Relaxed structures from a DFT study of an adlayer of Me-amd on Cu(111)

They can include metastable forms and reference structures, such as a clean host or a free molecule. Learned potentials proposed many of the starting structures, and made any amorphous part.

A slab (C4Cu100H9N2), relaxed in rev-vdW-DF2 with the first 50 atoms held:
115
Lattice="12.7551 0 0 -6.3776 11.0463 0 0 0 25" pbc="T T F"
Cu 1.275 0.736 6
Cu 3.826 0.736 6
Cu 6.378 0.736 6
Cu 8.929 0.736 6
Cu 11.48 0.736 6
Cu 0 2.946 6
Cu 2.551 2.946 6
Cu 5.102 2.946 6
Cu 7.653 2.946 6
Cu 10.204 2.946 6
Cu -1.276 5.155 6
Cu 1.275 5.155 6
Cu 3.826 5.155 6
Cu 6.378 5.155 6
Cu 8.929 5.155 6
Cu -2.551 7.364 6
Cu 0 7.364 6
Cu 2.551 7.364 6
Cu 5.102 7.364 6
Cu 7.653 7.364 6
Cu -3.827 9.573 6
Cu -1.276 9.573 6
Cu 1.275 9.573 6
Cu 3.826 9.573 6
Cu 6.378 9.573 6
Cu 0 0 8.083
Cu 2.551 0 8.083
Cu 5.102 0 8.083
Cu 7.653 0 8.083
Cu 10.204 0 8.083
Cu -1.276 2.209 8.083
Cu 1.276 2.209 8.083
Cu 3.826 2.209 8.083
Cu 6.378 2.209 8.083
Cu 8.929 2.209 8.083
Cu -2.551 4.418 8.083
Cu 0 4.418 8.083
Cu 2.551 4.418 8.083
Cu 5.102 4.418 8.083
Cu 7.653 4.418 8.083
Cu -3.827 6.628 8.083
Cu -1.276 6.628 8.083
Cu 1.275 6.628 8.083
Cu 3.826 6.628 8.083
Cu 6.378 6.628 8.083
Cu -5.102 8.837 8.083
Cu -2.551 8.837 8.083
Cu 0 8.837 8.083
Cu 2.551 8.837 8.083
Cu 5.102 8.837 8.083
Cu 2.562 1.483 10.126
Cu 5.108 1.478 10.145
Cu 7.659 1.473 10.141
Cu 3.818 3.692 10.14
Cu 6.366 3.694 10.132
Cu -2.548 5.887 10.142
Cu -0.002 5.887 10.15
Cu 2.54 5.889 10.149
Cu 5.086 5.9 10.147
Cu 7.637 5.896 10.133
Cu -3.828 8.092 10.145
Cu -1.275 8.1 10.15
Cu 3.823 8.109 10.149
Cu 6.365 8.102 10.141
Cu -5.105 10.294 10.126
Cu -2.548 10.308 10.147
Cu 0.001 10.31 10.15
Cu 2.554 10.313 10.149
Cu -0.007 1.479 10.177
Cu 10.22 1.488 10.209
Cu -1.282 3.662 10.211
Cu 1.236 3.664 10.197
Cu 8.944 3.674 10.163
Cu 1.275 8.101 10.15
Cu 5.099 10.35 10.194
Cu 1.363 0.684 12.107
Cu 3.859 0.732 12.202
Cu 6.375 0.732 12.213
Cu 8.904 0.722 12.2
Cu 2.568 2.948 12.194
Cu 5.083 2.954 12.21
Cu 7.583 2.95 12.16
Cu -1.277 5.186 12.204
Cu 1.266 5.152 12.221
Cu 3.813 5.162 12.215
Cu 6.352 5.169 12.202
Cu 8.889 5.215 12.161
Cu -2.548 7.37 12.213
Cu 0.004 7.368 12.216
Cu 2.547 7.366 12.212
Cu 5.089 7.371 12.215
Cu 7.636 7.375 12.211
Cu -3.806 9.548 12.204
Cu -1.268 9.57 12.216
Cu 1.276 9.569 12.215
Cu 3.825 9.581 12.22
Cu 6.386 9.555 12.198
Cu 10.119 2.998 12.305
Cu 11.522 0.727 12.352
Cu 0.013 2.921 12.368
N -0.57 1.804 14.092
H 1.357 0.93 14.167
N 10.168 2.932 14.271
H 8.434 4.091 14.423
C 0.528 1.184 14.851
C 11.165 2.302 14.854
C 9.095 3.506 15.078
H 0.227 0.243 15.344
H 0.954 1.87 15.601
H 8.472 2.73 15.557
H 9.477 4.191 15.853
C 11.207 2.114 16.349
H 11.453 1.074 16.601
H 10.254 2.365 16.821
H -0.766 2.748 16.797

A slab (C4Cu100H9N2), relaxed in rev-vdW-DF2 with the first 50 atoms held:
115
Lattice="12.7551 0 0 -6.3776 11.0463 0 0 0 25" pbc="T T F"
Cu 1.275 0.736 6
Cu 3.826 0.736 6
Cu 6.378 0.736 6
Cu 8.929 0.736 6
Cu 11.48 0.736 6
Cu 0 2.946 6
Cu 2.551 2.946 6
Cu 5.102 2.946 6
Cu 7.653 2.946 6
Cu 10.204 2.946 6
Cu -1.276 5.155 6
Cu 1.275 5.155 6
Cu 3.826 5.155 6
Cu 6.378 5.155 6
Cu 8.929 5.155 6
Cu -2.551 7.364 6
Cu 0 7.364 6
Cu 2.551 7.364 6
Cu 5.102 7.364 6
Cu 7.653 7.364 6
Cu -3.827 9.573 6
Cu -1.276 9.573 6
Cu 1.275 9.573 6
Cu 3.826 9.573 6
Cu 6.378 9.573 6
Cu 0 0 8.083
Cu 2.551 0 8.083
Cu 5.102 0 8.083
Cu 7.653 0 8.083
Cu 10.204 0 8.083
Cu -1.276 2.209 8.083
Cu 1.276 2.209 8.083
Cu 3.826 2.209 8.083
Cu 6.378 2.209 8.083
Cu 8.929 2.209 8.083
Cu -2.551 4.418 8.083
Cu 0 4.418 8.083
Cu 2.551 4.418 8.083
Cu 5.102 4.418 8.083
Cu 7.653 4.418 8.083
Cu -3.827 6.628 8.083
Cu -1.276 6.628 8.083
Cu 1.275 6.628 8.083
Cu 3.826 6.628 8.083
Cu 6.378 6.628 8.083
Cu -5.102 8.837 8.083
Cu -2.551 8.837 8.083
Cu 0 8.837 8.083
Cu 2.551 8.837 8.083
Cu 5.102 8.837 8.083
Cu -0.004 1.479 10.146
Cu 5.097 1.475 10.149
Cu 7.65 1.477 10.141
Cu 1.268 3.683 10.146
Cu 6.372 3.689 10.142
Cu 2.546 5.893 10.144
Cu -3.835 8.102 10.143
Cu -1.281 8.101 10.141
Cu 1.28 8.099 10.134
Cu 3.829 8.099 10.145
Cu -2.556 10.312 10.15
Cu -0.001 10.31 10.146
Cu 2.555 10.307 10.134
Cu 5.098 10.313 10.144
Cu 2.55 1.473 10.15
Cu 10.205 1.504 10.18
Cu -1.291 3.691 10.208
Cu 3.822 3.685 10.15
Cu 8.947 3.676 10.181
Cu -2.536 5.878 10.181
Cu -0.026 5.875 10.18
Cu 5.099 5.895 10.15
Cu 7.657 5.889 10.15
Cu 6.373 8.102 10.15
Cu -5.106 10.312 10.15
Cu 1.281 0.731 12.218
Cu 3.823 0.739 12.216
Cu 6.364 0.736 12.208
Cu 8.9 0.701 12.164
Cu 11.493 0.715 12.193
Cu 0.036 2.925 12.199
Cu 2.559 2.943 12.218
Cu 5.092 2.949 12.215
Cu 7.615 2.945 12.187
Cu 1.301 5.154 12.192
Cu 3.826 5.16 12.216
Cu 6.363 5.162 12.215
Cu 8.893 5.175 12.208
Cu -2.569 7.397 12.188
Cu 0.016 7.407 12.164
Cu 2.553 7.368 12.206
Cu 5.096 7.368 12.218
Cu 7.64 7.373 12.215
Cu -3.835 9.58 12.215
Cu -1.282 9.585 12.209
Cu 1.273 9.575 12.207
Cu 3.824 9.57 12.206
Cu 6.373 9.571 12.216
Cu 10.187 2.93 12.345
Cu -1.27 5.177 12.345
N 10.273 3.037 14.299
N -1.315 5.044 14.299
H 9.003 1.372 14.398
H -0.492 6.97 14.4
C -1.847 4.011 14.956
C 9.644 1.967 15.069
C -0.692 6.117 15.07
H 10.382 1.271 15.508
H 0.279 5.818 15.505
H 8.993 2.352 15.872
H -1.345 6.492 15.876
C -1.734 3.946 16.463
H 11.03 2.91 16.819
H -0.82 4.435 16.816
H 10.166 4.455 16.937

A slab (C4Cu100H9N2), relaxed in rev-vdW-DF2 with the first 50 atoms held:
115
Lattice="12.7551 0 0 -6.3776 11.0463 0 0 0 25" pbc="T T F"
Cu 1.275 0.736 6
Cu 3.826 0.736 6
Cu 6.378 0.736 6
Cu 8.929 0.736 6
Cu 11.48 0.736 6
Cu 0 2.946 6
Cu 2.551 2.946 6
Cu 5.102 2.946 6
Cu 7.653 2.946 6
Cu 10.204 2.946 6
Cu -1.276 5.155 6
Cu 1.275 5.155 6
Cu 3.826 5.155 6
Cu 6.378 5.155 6
Cu 8.929 5.155 6
Cu -2.551 7.364 6
Cu 0 7.364 6
Cu 2.551 7.364 6
Cu 5.102 7.364 6
Cu 7.653 7.364 6
Cu -3.827 9.573 6
Cu -1.276 9.573 6
Cu 1.275 9.573 6
Cu 3.826 9.573 6
Cu 6.378 9.573 6
Cu 0 0 8.083
Cu 2.551 0 8.083
Cu 5.102 0 8.083
Cu 7.653 0 8.083
Cu 10.204 0 8.083
Cu -1.276 2.209 8.083
Cu 1.276 2.209 8.083
Cu 3.826 2.209 8.083
Cu 6.378 2.209 8.083
Cu 8.929 2.209 8.083
Cu -2.551 4.418 8.083
Cu 0 4.418 8.083
Cu 2.551 4.418 8.083
Cu 5.102 4.418 8.083
Cu 7.653 4.418 8.083
Cu -3.827 6.628 8.083
Cu -1.276 6.628 8.083
Cu 1.275 6.628 8.083
Cu 3.826 6.628 8.083
Cu 6.378 6.628 8.083
Cu -5.102 8.837 8.083
Cu -2.551 8.837 8.083
Cu 0 8.837 8.083
Cu 2.551 8.837 8.083
Cu 5.102 8.837 8.083
Cu 0.006 1.472 10.148
Cu 7.667 1.483 10.117
Cu 10.212 1.483 10.144
Cu 3.818 3.681 10.145
Cu 6.377 3.676 10.139
Cu 8.94 3.687 10.142
Cu -2.55 5.9 10.144
Cu 5.096 5.885 10.147
Cu 7.654 5.879 10.132
Cu 1.27 8.097 10.147
Cu 3.816 8.101 10.149
Cu 6.368 8.097 10.136
Cu 2.542 10.315 10.142
Cu 5.087 10.319 10.134
Cu 2.573 1.45 10.197
Cu 5.079 1.459 10.161
Cu -1.269 3.687 10.152
Cu 1.276 3.678 10.151
Cu -0.005 5.899 10.151
Cu 2.545 5.89 10.153
Cu -3.832 8.118 10.167
Cu -1.285 8.134 10.196
Cu -5.092 10.301 10.169
Cu -2.565 10.306 10.222
Cu -0.025 10.3 10.161
Cu 6.457 0.785 12.109
Cu 1.247 0.747 12.211
Cu 8.952 0.747 12.199
Cu 11.473 0.743 12.213
Cu -0.003 2.95 12.22
Cu 2.549 2.943 12.223
Cu 5.099 2.965 12.187
Cu 7.669 2.969 12.196
Cu 10.209 2.954 12.216
Cu 6.361 5.141 12.21
Cu -1.278 5.158 12.216
Cu 1.266 5.155 12.214
Cu 3.811 5.151 12.214
Cu 8.926 5.153 12.208
Cu -2.559 7.339 12.203
Cu 7.601 7.306 12.157
Cu -0.008 7.373 12.227
Cu 2.535 7.36 12.219
Cu 5.07 7.35 12.204
Cu 1.286 9.569 12.195
Cu 3.802 9.573 12.214
Cu 6.299 9.566 12.161
Cu -3.919 9.522 12.292
Cu 3.846 0.74 12.361
Cu -1.267 9.599 12.351
N -1.862 10.724 14.087
H 6.292 0.833 14.151
N -3.843 9.536 14.256
H 7.08 8.534 14.384
C 5.604 0.314 14.844
C -2.817 10.113 14.846
C -4.884 8.897 15.057
H -0.162 10.63 15.401
H 5.234 1.088 15.538
H -4.504 8.022 15.613
H -5.355 9.6 15.765
C -2.667 10.111 16.346
H -1.686 9.707 16.633
H 3.659 0.092 16.739
H -3.44 9.518 16.839

A slab (C8Cu100H18N4), relaxed in rev-vdW-DF2 with the first 50 atoms held:
130
Lattice="12.7551 0 0 -6.3776 11.0463 0 0 0 25" pbc="T T F"
Cu 1.275 0.736 6
Cu 3.826 0.736 6
Cu 6.378 0.736 6
Cu 8.929 0.736 6
Cu 11.48 0.736 6
Cu 0 2.946 6
Cu 2.551 2.946 6
Cu 5.102 2.946 6
Cu 7.653 2.946 6
Cu 10.204 2.946 6
Cu -1.276 5.155 6
Cu 1.275 5.155 6
Cu 3.826 5.155 6
Cu 6.378 5.155 6
Cu 8.929 5.155 6
Cu -2.551 7.364 6
Cu 0 7.364 6
Cu 2.551 7.364 6
Cu 5.102 7.364 6
Cu 7.653 7.364 6
Cu -3.827 9.573 6
Cu -1.276 9.573 6
Cu 1.275 9.573 6
Cu 3.826 9.573 6
Cu 6.378 9.573 6
Cu 0 0 8.083
Cu 2.551 0 8.083
Cu 5.102 0 8.083
Cu 7.653 0 8.083
Cu 10.204 0 8.083
Cu -1.276 2.209 8.083
Cu 1.276 2.209 8.083
Cu 3.826 2.209 8.083
Cu 6.378 2.209 8.083
Cu 8.929 2.209 8.083
Cu -2.551 4.418 8.083
Cu 0 4.418 8.083
Cu 2.551 4.418 8.083
Cu 5.102 4.418 8.083
Cu 7.653 4.418 8.083
Cu -3.827 6.628 8.083
Cu -1.276 6.628 8.083
Cu 1.275 6.628 8.083
Cu 3.826 6.628 8.083
Cu 6.378 6.628 8.083
Cu -5.102 8.837 8.083
Cu -2.551 8.837 8.083
Cu 0 8.837 8.083
Cu 2.551 8.837 8.083
Cu 5.102 8.837 8.083
Cu 5.116 1.473 10.117
Cu 7.661 1.477 10.145
Cu 10.209 1.471 10.14
Cu 6.376 3.691 10.135
Cu 8.919 3.693 10.132
Cu -2.564 5.897 10.118
Cu 5.105 5.901 10.123
Cu 7.644 5.907 10.14
Cu -3.851 8.116 10.123
Cu 6.367 8.121 10.139
Cu -2.567 10.297 10.111
Cu 0.01 10.302 10.136
Cu 2.552 10.306 10.148
Cu 5.095 10.31 10.146
Cu 0.012 1.502 10.209
Cu 2.531 1.481 10.165
Cu 3.789 3.644 10.165
Cu -1.257 3.677 10.158
Cu 0.023 5.896 10.198
Cu 2.544 5.891 10.173
Cu -1.258 8.079 10.158
Cu 1.269 8.077 10.212
Cu 3.789 8.084 10.194
Cu -5.12 10.358 10.187
Cu 1.273 3.701 10.257
Cu 3.895 0.697 12.097
Cu 3.911 5.099 12.108
Cu -1.352 5.203 12.14
Cu -1.29 9.599 12.149
Cu 6.41 0.732 12.202
Cu 8.931 0.734 12.217
Cu 11.456 0.726 12.199
Cu 5.144 2.92 12.18
Cu 7.647 2.947 12.213
Cu 10.141 2.943 12.163
Cu 6.397 5.156 12.203
Cu 8.899 5.163 12.201
Cu -2.636 7.379 12.152
Cu 5.118 7.369 12.195
Cu 7.624 7.38 12.214
Cu -3.842 9.574 12.189
Cu 1.283 9.595 12.206
Cu 3.823 9.568 12.225
Cu 6.367 9.59 12.226
Cu 1.299 0.738 12.346
Cu 2.581 2.897 12.344
Cu -0.082 3.016 12.306
Cu 1.329 5.186 12.331
Cu -0.081 7.405 12.312
Cu 2.577 7.347 12.362
N 2.011 1.887 14.113
N 1.969 6.184 14.107
H 3.912 0.966 14.194
H 3.883 5.283 14.17
N 0.025 3.068 14.276
N -0.05 7.307 14.284
H -1.598 4.375 14.44
H -1.817 8.414 14.423
C 3.085 1.233 14.874
C 0.989 2.387 14.862
C 3.066 5.563 14.859
C 0.968 6.711 14.868
C -1.051 3.654 15.068
C -1.104 7.911 15.093
H 2.756 0.297 15.36
H 10.968 2.897 15.398
H 2.754 4.632 15.368
H 3.522 1.902 15.637
H 3.513 6.249 15.598
H -1.676 7.159 15.667
H -0.713 8.673 15.79
H -0.68 4.201 15.951
C 0.971 2.116 16.348
C 1.06 6.618 16.373
H 1.12 1.043 16.534
H 1.368 5.613 16.69
H 1.822 7.321 16.749
H 0.025 2.412 16.81
H 1.79 2.644 16.862
H 0.11 6.858 16.857

A slab (C8Cu100H18N4), relaxed in rev-vdW-DF2 with the first 50 atoms held:
130
Lattice="12.7551 0 0 -6.3776 11.0463 0 0 0 25" pbc="T T F"
Cu 1.275 0.736 6
Cu 3.826 0.736 6
Cu 6.378 0.736 6
Cu 8.929 0.736 6
Cu 11.48 0.736 6
Cu 0 2.946 6
Cu 2.551 2.946 6
Cu 5.102 2.946 6
Cu 7.653 2.946 6
Cu 10.204 2.946 6
Cu -1.276 5.155 6
Cu 1.275 5.155 6
Cu 3.826 5.155 6
Cu 6.378 5.155 6
Cu 8.929 5.155 6
Cu -2.551 7.364 6
Cu 0 7.364 6
Cu 2.551 7.364 6
Cu 5.102 7.364 6
Cu 7.653 7.364 6
Cu -3.827 9.573 6
Cu -1.276 9.573 6
Cu 1.275 9.573 6
Cu 3.826 9.573 6
Cu 6.378 9.573 6
Cu 0 0 8.083
Cu 2.551 0 8.083
Cu 5.102 0 8.083
Cu 7.653 0 8.083
Cu 10.204 0 8.083
Cu -1.276 2.209 8.083
Cu 1.276 2.209 8.083
Cu 3.826 2.209 8.083
Cu 6.378 2.209 8.083
Cu 8.929 2.209 8.083
Cu -2.551 4.418 8.083
Cu 0 4.418 8.083
Cu 2.551 4.418 8.083
Cu 5.102 4.418 8.083
Cu 7.653 4.418 8.083
Cu -3.827 6.628 8.083
Cu -1.276 6.628 8.083
Cu 1.275 6.628 8.083
Cu 3.826 6.628 8.083
Cu 6.378 6.628 8.083
Cu -5.102 8.837 8.083
Cu -2.551 8.837 8.083
Cu 0 8.837 8.083
Cu 2.551 8.837 8.083
Cu 5.102 8.837 8.083
Cu -0.008 1.464 10.144
Cu 2.551 1.468 10.133
Cu 5.101 1.468 10.123
Cu 10.192 1.475 10.149
Cu -1.296 3.676 10.136
Cu 1.259 3.67 10.117
Cu -0.015 5.91 10.109
Cu -3.826 8.11 10.117
Cu -1.263 8.114 10.122
Cu -5.097 10.312 10.129
Cu -2.541 10.31 10.138
Cu 0.014 10.307 10.14
Cu 2.545 10.319 10.148
Cu 5.09 10.309 10.14
Cu 7.648 1.515 10.195
Cu 3.802 3.733 10.162
Cu 6.374 3.69 10.174
Cu 8.904 3.699 10.21
Cu -2.586 5.888 10.156
Cu 2.558 5.908 10.166
Cu 7.636 5.872 10.193
Cu 1.316 8.09 10.187
Cu 3.835 8.079 10.207
Cu 6.354 8.091 10.156
Cu 5.111 5.883 10.253
Cu 4.994 2.902 12.109
Cu 1.188 5.114 12.095
Cu -1.266 5.152 12.15
Cu 7.712 7.404 12.139
Cu 1.263 0.74 12.211
Cu 3.801 0.718 12.2
Cu 6.355 0.718 12.193
Cu 8.911 0.746 12.229
Cu 11.461 0.739 12.219
Cu -0.036 2.92 12.202
Cu 2.49 2.92 12.175
Cu 10.202 2.93 12.211
Cu -2.516 7.432 12.15
Cu -0.013 7.377 12.187
Cu -3.821 9.595 12.198
Cu -1.266 9.59 12.215
Cu 1.277 9.573 12.228
Cu 3.814 9.601 12.199
Cu 6.392 9.631 12.158
Cu 6.362 5.099 12.331
Cu 3.748 5.152 12.339
Cu 8.986 5.205 12.305
Cu 2.526 7.344 12.348
Cu 5.182 7.4 12.305
Cu 7.606 2.934 12.363
N 6.912 4.027 14.103
N 3.159 6.143 14.111
H 5.192 2.795 14.166
H 1.357 5.037 14.17
N 8.869 5.253 14.273
N 5.149 7.318 14.274
H -2.072 6.283 14.402
H 7.018 8.246 14.403
C 5.831 3.378 14.854
C 7.852 4.658 14.862
C 2.062 5.526 14.866
C 4.101 6.777 14.863
C -2.855 5.902 15.075
C 6.173 7.995 15.063
H 5.169 4.108 15.355
H 1.476 6.262 15.444
H 2.418 4.73 15.546
H 5.808 8.944 15.496
H 6.209 2.657 15.6
H -3.244 6.769 15.639
H -2.371 5.202 15.78
H 6.569 7.361 15.875
C 7.716 4.645 16.365
C 3.894 6.882 16.355
H 2.968 7.442 16.561
H 6.688 4.885 16.672
H 7.941 3.64 16.758
H 8.394 5.355 16.846
H 3.771 5.89 16.815
H 4.718 7.397 16.854

A slab (C8Cu100H18N4), relaxed in rev-vdW-DF2 with the first 50 atoms held:
130
Lattice="12.7551 0 0 -6.3776 11.0463 0 0 0 25" pbc="T T F"
Cu 1.275 0.736 6
Cu 3.826 0.736 6
Cu 6.378 0.736 6
Cu 8.929 0.736 6
Cu 11.48 0.736 6
Cu 0 2.946 6
Cu 2.551 2.946 6
Cu 5.102 2.946 6
Cu 7.653 2.946 6
Cu 10.204 2.946 6
Cu -1.276 5.155 6
Cu 1.275 5.155 6
Cu 3.826 5.155 6
Cu 6.378 5.155 6
Cu 8.929 5.155 6
Cu -2.551 7.364 6
Cu 0 7.364 6
Cu 2.551 7.364 6
Cu 5.102 7.364 6
Cu 7.653 7.364 6
Cu -3.827 9.573 6
Cu -1.276 9.573 6
Cu 1.275 9.573 6
Cu 3.826 9.573 6
Cu 6.378 9.573 6
Cu 0 0 8.083
Cu 2.551 0 8.083
Cu 5.102 0 8.083
Cu 7.653 0 8.083
Cu 10.204 0 8.083
Cu -1.276 2.209 8.083
Cu 1.276 2.209 8.083
Cu 3.826 2.209 8.083
Cu 6.378 2.209 8.083
Cu 8.929 2.209 8.083
Cu -2.551 4.418 8.083
Cu 0 4.418 8.083
Cu 2.551 4.418 8.083
Cu 5.102 4.418 8.083
Cu 7.653 4.418 8.083
Cu -3.827 6.628 8.083
Cu -1.276 6.628 8.083
Cu 1.275 6.628 8.083
Cu 3.826 6.628 8.083
Cu 6.378 6.628 8.083
Cu -5.102 8.837 8.083
Cu -2.551 8.837 8.083
Cu 0 8.837 8.083
Cu 2.551 8.837 8.083
Cu 5.102 8.837 8.083
Cu -0.01 1.474 10.143
Cu 2.538 1.474 10.145
Cu 5.103 1.458 10.122
Cu -1.28 3.678 10.123
Cu 1.267 3.686 10.141
Cu 3.804 3.693 10.124
Cu 0.008 5.898 10.117
Cu 2.546 5.906 10.137
Cu -3.84 8.099 10.135
Cu -1.268 8.109 10.12
Cu 3.826 8.103 10.146
Cu 6.37 8.097 10.147
Cu -5.112 10.31 10.148
Cu -2.561 10.309 10.132
Cu 5.091 10.31 10.146
Cu 7.669 1.504 10.232
Cu 10.174 1.458 10.176
Cu 6.379 3.683 10.168
Cu 8.907 3.696 10.195
Cu -2.571 5.881 10.156
Cu 5.125 5.873 10.188
Cu 7.65 5.872 10.204
Cu 1.288 8.143 10.178
Cu 0.026 10.306 10.164
Cu 2.532 10.333 10.21
Cu 4.993 2.904 12.107
Cu -0.013 7.341 12.148
Cu -2.535 7.418 12.144
Cu 1.26 0.732 12.218
Cu 3.783 0.717 12.2
Cu 6.319 0.736 12.177
Cu 11.499 0.729 12.194
Cu 0.001 2.94 12.21
Cu 2.507 2.942 12.209
Cu 10.246 2.97 12.156
Cu -1.218 5.151 12.155
Cu 1.28 5.157 12.208
Cu 3.79 5.151 12.203
Cu 2.563 7.352 12.201
Cu 5.104 7.352 12.228
Cu 7.642 7.39 12.196
Cu -3.846 9.578 12.212
Cu -1.31 9.583 12.174
Cu 3.856 9.552 12.197
Cu 6.375 9.569 12.22
Cu 7.603 2.99 12.332
Cu 6.323 5.13 12.335
Cu 9.004 5.206 12.298
Cu 8.93 0.765 12.356
Cu 1.256 9.569 12.355
N 6.98 3.955 14.099
H 5.347 2.618 14.177
N 8.872 0.641 14.317
N 8.892 5.25 14.263
N 1.284 9.707 14.319
H 9.796 2.519 14.427
H -2.026 6.228 14.424
H -0.017 8.072 14.392
C 7.847 4.695 14.844
C 5.929 3.266 14.857
C 1.936 10.669 14.976
C 9.578 1.662 15.083
C -2.897 6.001 15.058
C 0.604 8.666 15.083
H 5.212 3.957 15.332
H -3.302 6.966 15.413
H 10.547 1.301 15.476
H 6.351 2.594 15.627
H 1.308 7.962 15.565
H 8.98 2.046 15.93
H -2.529 5.424 15.924
H -0.076 9.078 15.85
C 7.568 4.888 16.314
H 6.529 5.215 16.46
C 2.052 10.621 16.485
H 8.227 5.634 16.764
H 3.059 10.919 16.805
H 7.687 3.944 16.868
H 1.851 9.622 16.882
H 7.716 0.274 16.953

A slab (C8Cu100H18N4), relaxed in rev-vdW-DF2 with the first 50 atoms held:
130
Lattice="12.7551 0 0 -6.3776 11.0463 0 0 0 25" pbc="T T F"
Cu 1.275 0.736 6
Cu 3.826 0.736 6
Cu 6.378 0.736 6
Cu 8.929 0.736 6
Cu 11.48 0.736 6
Cu 0 2.946 6
Cu 2.551 2.946 6
Cu 5.102 2.946 6
Cu 7.653 2.946 6
Cu 10.204 2.946 6
Cu -1.276 5.155 6
Cu 1.275 5.155 6
Cu 3.826 5.155 6
Cu 6.378 5.155 6
Cu 8.929 5.155 6
Cu -2.551 7.364 6
Cu 0 7.364 6
Cu 2.551 7.364 6
Cu 5.102 7.364 6
Cu 7.653 7.364 6
Cu -3.827 9.573 6
Cu -1.276 9.573 6
Cu 1.275 9.573 6
Cu 3.826 9.573 6
Cu 6.378 9.573 6
Cu 0 0 8.083
Cu 2.551 0 8.083
Cu 5.102 0 8.083
Cu 7.653 0 8.083
Cu 10.204 0 8.083
Cu -1.276 2.209 8.083
Cu 1.276 2.209 8.083
Cu 3.826 2.209 8.083
Cu 6.378 2.209 8.083
Cu 8.929 2.209 8.083
Cu -2.551 4.418 8.083
Cu 0 4.418 8.083
Cu 2.551 4.418 8.083
Cu 5.102 4.418 8.083
Cu 7.653 4.418 8.083
Cu -3.827 6.628 8.083
Cu -1.276 6.628 8.083
Cu 1.275 6.628 8.083
Cu 3.826 6.628 8.083
Cu 6.378 6.628 8.083
Cu -5.102 8.837 8.083
Cu -2.551 8.837 8.083
Cu 0 8.837 8.083
Cu 2.551 8.837 8.083
Cu 5.102 8.837 8.083
Cu -0.009 1.473 10.143
Cu 2.539 1.473 10.146
Cu 5.104 1.458 10.122
Cu -1.28 3.678 10.122
Cu 1.268 3.685 10.141
Cu 3.805 3.693 10.124
Cu 0.009 5.898 10.117
Cu 2.548 5.905 10.137
Cu -3.839 8.098 10.135
Cu -1.268 8.108 10.12
Cu 3.827 8.102 10.146
Cu 6.371 8.096 10.147
Cu -5.111 10.31 10.149
Cu -2.56 10.309 10.133
Cu 5.092 10.309 10.146
Cu 7.67 1.503 10.232
Cu 10.175 1.458 10.175
Cu 6.38 3.682 10.168
Cu 8.907 3.695 10.195
Cu -2.57 5.881 10.156
Cu 5.127 5.872 10.188
Cu 7.651 5.871 10.204
Cu 1.289 8.142 10.178
Cu 0.027 10.304 10.165
Cu 2.533 10.332 10.209
Cu 4.995 2.904 12.108
Cu -0.012 7.341 12.148
Cu -2.535 7.418 12.145
Cu 1.262 0.731 12.218
Cu 3.785 0.716 12.201
Cu 6.321 0.734 12.177
Cu 11.501 0.727 12.193
Cu 0.002 2.94 12.21
Cu 2.509 2.941 12.209
Cu 10.248 2.969 12.156
Cu -1.216 5.15 12.154
Cu 3.792 5.15 12.204
Cu 1.281 5.156 12.208
Cu 2.565 7.35 12.199
Cu 5.106 7.35 12.228
Cu 7.644 7.388 12.196
Cu -3.845 9.577 12.213
Cu -1.308 9.582 12.176
Cu 3.858 9.55 12.196
Cu 6.376 9.568 12.22
Cu 7.605 2.988 12.331
Cu 6.325 5.128 12.337
Cu 9.007 5.204 12.297
Cu 8.931 0.763 12.355
Cu 1.258 9.567 12.354
N 6.986 3.949 14.1
H 5.375 2.587 14.183
N 8.895 0.625 14.316
N 8.905 5.233 14.263
N 1.312 9.689 14.318
H 9.799 2.512 14.431
H -1.99 6.165 14.435
H 0.001 8.061 14.4
C 7.857 4.683 14.844
C 5.936 3.257 14.858
C 1.974 10.643 14.973
C 9.603 1.645 15.081
C -2.874 5.966 15.061
C 0.646 8.638 15.082
H 5.202 3.947 15.31
H -3.258 6.945 15.403
H 10.584 1.292 15.452
H 1.359 7.921 15.531
H 6.358 2.609 15.648
H 9.017 2.012 15.943
H -2.532 5.389 15.937
H -0.006 9.041 15.877
C 7.591 4.872 16.318
H 6.531 5.102 16.489
C 2.121 10.573 16.479
H 8.19 5.685 16.738
H 3.124 10.897 16.786
H 7.817 3.953 16.881
H 1.961 9.56 16.859
H 7.772 0.192 16.973
